Relaxed structures: Pnma PdSi(011) on I41/amd TiO2(101)

2 cells of PdSi(011) on 4 of TiO2(101), with [100] along [1-1-1]; the film is strained by +1.1% and −2.6% in the plane and +0.9% along its normal. The learned potential PET-MAD placed the film on the substrate, for up to three pairs of terminations. DFT then relaxed up to 6 Å on each side of the interface, with the rest of the substrate held and the rest of the film rigid, and the same atoms of each slab alone.

The interface (96 O, 32 Pd, 32 Si and 48 Ti atoms), relaxed in r2SCAN+rVV10:
208
Lattice="1.8927 5.1208 0 -13.2486 5.1208 0 0 0 46.08" pbc="T T F"
O -0.004 0.949 7.085
O -9.468 6.07 7.085
O -5.682 6.07 7.085
O -1.897 6.07 7.085
O -5.68 3.062 7.718
O -1.895 3.062 7.718
O -11.358 8.183 7.718
O -7.573 8.183 7.718
Ti -3.789 2.561 7.94
Ti -0.004 2.561 7.94
Ti -9.467 7.681 7.94
Ti -5.682 7.681 7.94
O -11.359 4.516 8.49
O -7.574 4.516 8.49
O -3.788 4.516 8.49
O -0.003 4.516 8.49
Ti -9.472 4.893 8.508
Ti -5.687 4.893 8.508
Ti -1.901 4.893 8.508
Ti -11.365 10.013 8.508
O -3.787 1.625 9.449
O -0.002 1.625 9.449
O -9.465 6.746 9.449
O -5.68 6.746 9.449
O -9.465 4.502 10.547
O -5.679 4.502 10.547
O -1.894 4.502 10.547
O -11.357 9.622 10.547
Ti 0.004 1.137 11.344
Ti -9.459 6.258 11.344
Ti -5.674 6.258 11.344
Ti -1.889 6.258 11.344
O -1.893 1.54 11.47
O -11.356 6.661 11.47
O -7.571 6.661 11.47
O -3.785 6.661 11.47
O -7.571 3.019 12.025
O -3.785 3.019 12.025
O 0 3.019 12.025
O -9.463 8.139 12.025
Ti -5.678 3.386 12.171
Ti -1.893 3.386 12.171
Ti -11.356 8.506 12.171
Ti -7.571 8.506 12.171
O 0 0.108 12.905
O -9.463 5.229 12.905
O -5.678 5.229 12.905
O -1.893 5.229 12.905
O -5.678 3.053 14.076
O -1.893 3.053 14.076
O -11.356 8.174 14.076
O -7.571 8.174 14.076
Ti -9.463 4.897 14.809
Ti -5.678 4.897 14.809
Ti -1.893 4.897 14.809
Ti -11.356 10.018 14.809
O -11.356 5.264 14.955
O -7.571 5.264 14.955
O -3.785 5.264 14.955
O 0 5.264 14.955
O -3.785 1.62 15.543
O 0 1.62 15.543
O -9.463 6.74 15.543
O -5.678 6.74 15.543
Ti -1.893 1.986 15.689
Ti -11.356 7.107 15.689
Ti -7.571 7.107 15.689
Ti -3.785 7.107 15.689
O -9.463 3.83 16.422
O -5.678 3.83 16.422
O -1.893 3.83 16.422
O -11.356 8.951 16.422
O -1.893 1.654 17.593
O -11.356 6.775 17.593
O -7.571 6.775 17.593
O -3.785 6.775 17.593
Ti -5.678 3.498 18.326
Ti -1.893 3.498 18.326
Ti -11.356 8.618 18.326
Ti -7.571 8.618 18.326
O -7.571 3.865 18.473
O -3.785 3.865 18.473
O 0 3.865 18.473
O -9.463 8.985 18.473
O 0 0.221 19.06
O -9.463 5.341 19.06
O -5.678 5.341 19.06
O -1.893 5.341 19.06
Ti -11.356 5.708 19.206
Ti -7.571 5.708 19.206
Ti -3.785 5.708 19.206
Ti 0 5.708 19.206
O -5.678 2.431 19.939
O -1.893 2.431 19.939
O -11.356 7.552 19.939
O -7.571 7.552 19.939
O -11.356 5.376 21.11
O -7.571 5.376 21.11
O -3.785 5.376 21.11
O 0 5.376 21.11
Ti -1.893 2.099 21.844
Ti -11.356 7.219 21.844
Ti -7.571 7.219 21.844
Ti -3.785 7.219 21.844
O -3.791 2.462 22.003
O -0.005 2.451 21.997
O -9.462 7.574 22.012
O -5.675 7.586 22.023
O -9.455 3.94 22.625
O -5.671 3.943 22.592
O -1.905 3.936 22.58
O -11.364 9.048 22.607
Ti -7.56 4.302 22.708
Ti -3.787 4.328 22.662
Ti -0.009 4.319 22.653
Ti -9.46 9.41 22.65
O -1.912 0.985 23.456
O -11.388 6.14 23.465
O -3.771 6.124 23.482
O -7.561 6.157 23.485
O -0.112 3.901 24.634
O -9.48 9.053 24.616
O -3.788 3.937 24.669
O -7.458 3.962 24.704
Ti -11.445 5.835 25.286
Ti -7.584 5.83 25.327
Ti -0.025 5.695 25.365
Ti -3.713 5.768 25.404
O -0.108 1.122 25.463
O -9.515 6.135 25.52
O -1.841 6.336 25.52
O -5.586 6.221 25.645
Ti -9.502 7.995 26.091
Ti 0.074 2.986 26.238
O -11.393 7.579 26.218
O -7.609 7.64 26.21
Ti -3.698 3.063 26.278
Ti -5.782 8.017 26.266
O -1.845 2.448 26.814
O -5.582 2.566 26.753
O -11.693 4.658 26.95
O -3.542 4.744 26.956
O 0.066 4.66 26.952
O -7.797 4.795 27.008
Si -1.785 2.133 28.521
Si -5.497 2.601 28.498
Si -11.872 5.146 28.526
Si -8.307 4.671 28.576
Pd 0.861 5.032 29.196
Pd -3.471 3.757 29.286
Pd -10.007 6.357 29.322
Pd -5.821 7.609 29.313
Pd 0.495 2.176 29.383
Pd -1.835 6.167 29.503
Pd -8.409 8.708 29.59
Pd -6.11 4.733 29.679
Si -1.119 3.946 30.164
Si -4.154 5.949 30.226
Si -7.737 6.464 30.236
Si -10.783 8.497 30.158
Si -0.211 0.609 31.348
Si -3.225 2.652 31.396
Si -9.83 5.207 31.447
Si -6.788 3.164 31.464
Pd -11.481 6.899 32.135
Pd -4.821 4.35 32.235
Pd -0.618 5.568 32.191
Pd -7.23 8.123 32.209
Pd -0.959 2.78 32.411
Pd -7.586 5.343 32.511
Pd -3.281 6.672 32.482
Pd -9.956 9.239 32.459
Si 0.986 3.938 33.283
Si -2.565 4.472 33.306
Si -5.613 6.501 33.314
Si -9.227 7.055 33.305
Si -1.751 1.202 34.4
Si -4.767 3.272 34.397
Si -8.375 3.763 34.4
Si -11.392 5.832 34.397
Pd 0.208 2.382 35.167
Pd -6.416 4.942 35.167
Pd -2.176 6.189 35.178
Pd -8.8 8.749 35.178
Pd -2.514 3.378 35.506
Pd -9.138 5.938 35.506
Pd -4.854 7.284 35.501
Pd -11.478 9.844 35.501
Si -0.567 4.563 36.281
Si -4.161 5.086 36.28
Si -7.191 7.124 36.281
Si -10.786 7.646 36.28
Si 0.383 1.268 37.442
Si -6.241 3.829 37.442
Si -3.205 1.794 37.451
Si -9.829 4.354 37.451
Pd -1.232 2.99 38.099
Pd -7.857 5.55 38.099
Pd -3.645 6.721 38.094
Pd -10.269 9.282 38.094
Pd -3.912 3.96 38.368
Pd 0.352 5.238 38.373
Pd -10.536 6.521 38.368
Pd -6.272 7.799 38.373
Si 1.023 3.02 39.124
Si -1.968 5.173 39.125
Si -5.601 5.58 39.124
Si -8.593 7.733 39.125

The strained slab of Pnma PdSi(011) alone (32 Pd and 32 Si atoms), relaxed in r2SCAN+rVV10:
64
Lattice="1.8927 5.1208 0 -13.2486 5.1208 0 0 0 24" pbc="T T F"
Si -1.825 2.183 6.637
Si -5.456 2.603 6.632
Si -8.45 4.744 6.637
Si -12.08 5.164 6.632
Pd -3.511 3.804 7.474
Pd 0.751 5.087 7.462
Pd -10.136 6.365 7.474
Pd -5.873 7.647 7.462
Pd 0.449 2.213 7.706
Pd -6.175 4.774 7.706
Pd -1.866 6.162 7.707
Pd -8.491 8.723 7.707
Si -4.207 5.979 8.348
Si -10.831 8.54 8.348
Si -1.179 3.931 8.351
Si -7.803 6.492 8.351
Si -0.17 0.642 9.529
Si -3.217 2.638 9.531
Si -6.794 3.203 9.529
Si -9.841 5.198 9.531
Pd -4.838 4.356 10.336
Pd -0.607 5.574 10.334
Pd -11.462 6.916 10.336
Pd -7.231 8.134 10.334
Pd -0.972 2.799 10.646
Pd -7.596 5.359 10.646
Pd -3.314 6.689 10.646
Pd -9.939 9.25 10.646
Si 0.997 3.96 11.436
Si -2.589 4.492 11.441
Si -5.628 6.521 11.436
Si -9.213 7.052 11.441
Si -1.729 1.203 12.542
Si -4.745 3.273 12.539
Si -8.353 3.764 12.542
Si -11.369 5.834 12.539
Pd 0.231 2.383 13.309
Pd -6.394 4.943 13.309
Pd -2.153 6.19 13.319
Pd -8.778 8.751 13.319
Pd -2.491 3.379 13.648
Pd -9.116 5.939 13.648
Pd -4.832 7.285 13.643
Pd -11.456 9.846 13.643
Si -0.545 4.564 14.423
Si -4.139 5.087 14.422
Si -7.169 7.125 14.423
Si -10.763 7.647 14.422
Si 0.405 1.27 15.583
Si -3.183 1.795 15.592
Si -6.219 3.83 15.583
Si -9.807 4.355 15.592
Pd -1.21 2.991 16.241
Pd -7.835 5.551 16.241
Pd -3.623 6.723 16.236
Pd -10.247 9.283 16.236
Pd -3.89 3.962 16.51
Pd 0.374 5.239 16.515
Pd -10.514 6.522 16.51
Pd -6.25 7.8 16.515
Si 1.046 3.021 17.266
Si -1.946 5.174 17.267
Si -5.579 5.582 17.266
Si -8.57 7.734 17.267
